Relaxed surfaces of TiP (P63/mmc)

Miller indices refer to the conventional cell with roughly a = 3.5 Å, c = 11.7 Å. A slab's termination, or an adsorbate's site, needn't be the most stable one. Unless it was free, the lattice is the bulk crystal's, which may come from another functional.

A (10-10) slab with H added as an adsorbate (1 H, 24 P and 24 Ti atoms), relaxed in RPBE with the first 32 atoms held:
49
Lattice="7.0483 0 0 0 11.7881 0 0 0 24.8733" pbc="T T F"
P 1.762 2.947 6.225
P 5.286 2.947 6.225
Ti 0 1.494 7.304
Ti 3.524 1.494 7.304
Ti 0 4.4 7.304
Ti 3.524 4.4 7.304
P 1.762 5.972 8.024
P 5.286 5.972 8.024
P 1.762 11.71 8.024
P 5.286 11.71 8.024
Ti 0 7.185 9.241
Ti 3.524 7.185 9.241
Ti 0 10.497 9.241
Ti 3.524 10.497 9.241
P 0 2.947 9.266
P 3.524 2.947 9.266
P 1.762 8.841 10.083
P 5.286 8.841 10.083
Ti 1.762 1.37 10.222
Ti 5.286 1.37 10.222
Ti 1.762 4.524 10.222
Ti 5.286 4.524 10.222
P 0 0 11.187
P 3.524 0 11.187
P 0 5.894 11.187
P 3.524 5.894 11.187
Ti 1.762 7.264 12.151
Ti 5.286 7.264 12.151
Ti 1.762 10.419 12.151
Ti 5.286 10.419 12.151
P 1.762 2.947 12.29
P 5.286 2.947 12.29
Ti 3.524 1.293 13.13
Ti 3.524 4.601 13.129
P 0 8.841 13.108
P 3.524 8.841 13.099
Ti 0 1.396 13.21
Ti 0 4.498 13.209
P 1.763 0.085 14.352
P 5.286 0.086 14.353
H 7.047 2.947 14.38
P 1.763 5.808 14.353
P 5.286 5.808 14.353
Ti 0 7.384 15.068
Ti 3.525 7.383 15.055
Ti 0 10.299 15.068
Ti 3.524 10.299 15.055
P 1.765 8.841 16.135
P 5.285 8.841 16.135

A (10-10) slab with H added as an adsorbate (1 H, 24 P and 24 Ti atoms), relaxed in RPBE with the first 32 atoms held:
49
Lattice="7.0483 0 0 0 11.7881 0 0 0 24.8733" pbc="T T F"
P 1.762 2.947 6.225
P 5.286 2.947 6.225
Ti 0 1.494 7.304
Ti 3.524 1.494 7.304
Ti 0 4.4 7.304
Ti 3.524 4.4 7.304
P 1.762 5.972 8.024
P 5.286 5.972 8.024
P 1.762 11.71 8.024
P 5.286 11.71 8.024
Ti 0 7.185 9.241
Ti 3.524 7.185 9.241
Ti 0 10.497 9.241
Ti 3.524 10.497 9.241
P 0 2.947 9.266
P 3.524 2.947 9.266
P 1.762 8.841 10.083
P 5.286 8.841 10.083
Ti 1.762 1.37 10.222
Ti 5.286 1.37 10.222
Ti 1.762 4.524 10.222
Ti 5.286 4.524 10.222
P 0 0 11.187
P 3.524 0 11.187
P 0 5.894 11.187
P 3.524 5.894 11.187
Ti 1.762 7.264 12.151
Ti 5.286 7.264 12.151
Ti 1.762 10.419 12.151
Ti 5.286 10.419 12.151
P 1.762 2.947 12.29
P 5.286 2.947 12.29
Ti 0.011 1.301 13.125
Ti 3.513 1.301 13.125
Ti 0.012 4.593 13.125
Ti 3.513 4.593 13.125
P 3.534 8.841 13.092
P 7.039 8.841 13.093
P 1.762 0.07 14.349
P 5.286 0.121 14.332
P 1.762 5.824 14.349
P 5.286 5.773 14.332
Ti 3.587 7.361 15.022
Ti 6.986 7.361 15.022
Ti 3.587 10.321 15.022
Ti 6.986 10.321 15.022
P 1.762 8.841 16.128
P 5.286 8.841 16.142
H 1.763 8.841 17.557

A (10-10) slab with O added as an adsorbate (1 O, 24 P and 24 Ti atoms), relaxed in RPBE with the first 32 atoms held:
49
Lattice="7.0483 0 0 0 11.7881 0 0 0 24.8733" pbc="T T F"
P 1.762 2.947 6.225
P 5.286 2.947 6.225
Ti 0 1.494 7.304
Ti 3.524 1.494 7.304
Ti 0 4.4 7.304
Ti 3.524 4.4 7.304
P 1.762 5.972 8.024
P 5.286 5.972 8.024
P 1.762 11.71 8.024
P 5.286 11.71 8.024
Ti 0 7.185 9.241
Ti 3.524 7.185 9.241
Ti 0 10.497 9.241
Ti 3.524 10.497 9.241
P 0 2.947 9.266
P 3.524 2.947 9.266
P 1.762 8.841 10.083
P 5.286 8.841 10.083
Ti 1.762 1.37 10.222
Ti 5.286 1.37 10.222
Ti 1.762 4.524 10.222
Ti 5.286 4.524 10.222
P 0 0 11.187
P 3.524 0 11.187
P 0 5.894 11.187
P 3.524 5.894 11.187
Ti 1.762 7.264 12.151
Ti 5.286 7.264 12.151
Ti 1.762 10.419 12.151
Ti 5.286 10.419 12.151
P 1.762 2.947 12.29
P 5.286 2.947 12.29
Ti 3.524 1.295 13.134
Ti 3.524 4.599 13.134
P 0 8.841 13.112
P 3.524 8.841 13.098
Ti 0 1.516 13.465
Ti 0 4.378 13.465
P 1.782 0.054 14.36
P 5.266 0.054 14.36
P 1.782 5.84 14.36
P 5.266 5.84 14.36
O 0 2.947 14.651
Ti 0 7.39 15.083
Ti 3.524 7.412 15.073
Ti 0 10.293 15.083
Ti 3.524 10.27 15.073
P 1.755 8.841 16.169
P 5.293 8.841 16.17

A (10-10) slab (24 P and 24 Ti atoms), relaxed in RPBE with the first 32 atoms held:
48
Lattice="7.0483 0 0 0 11.7881 0 0 0 24.8733" pbc="T T F"
P 1.762 2.947 6.225
P 5.286 2.947 6.225
Ti 0 1.494 7.304
Ti 3.524 1.494 7.304
Ti 0 4.4 7.304
Ti 3.524 4.4 7.304
P 1.762 5.972 8.024
P 5.286 5.972 8.024
P 1.762 11.71 8.024
P 5.286 11.71 8.024
Ti 0 7.185 9.241
Ti 3.524 7.185 9.241
Ti 0 10.497 9.241
Ti 3.524 10.497 9.241
P 0 2.947 9.266
P 3.524 2.947 9.266
P 1.762 8.841 10.083
P 5.286 8.841 10.083
Ti 1.762 1.37 10.222
Ti 5.286 1.37 10.222
Ti 1.762 4.524 10.222
Ti 5.286 4.524 10.222
P 0 0 11.187
P 3.524 0 11.187
P 0 5.894 11.187
P 3.524 5.894 11.187
Ti 1.762 7.264 12.151
Ti 5.286 7.264 12.151
Ti 1.762 10.419 12.151
Ti 5.286 10.419 12.151
P 1.762 2.947 12.29
P 5.286 2.947 12.29
Ti 0 1.289 13.132
Ti 3.524 1.291 13.133
Ti 0 4.605 13.132
Ti 3.524 4.603 13.133
P 0 8.841 13.104
P 3.524 8.841 13.108
P 1.761 0.077 14.349
P 5.287 0.077 14.349
P 1.761 5.818 14.349
P 5.287 5.817 14.349
Ti 0 7.391 15.067
Ti 3.524 7.386 15.07
Ti 0 10.291 15.067
Ti 3.524 10.296 15.07
P 1.762 8.841 16.149
P 5.287 8.841 16.149
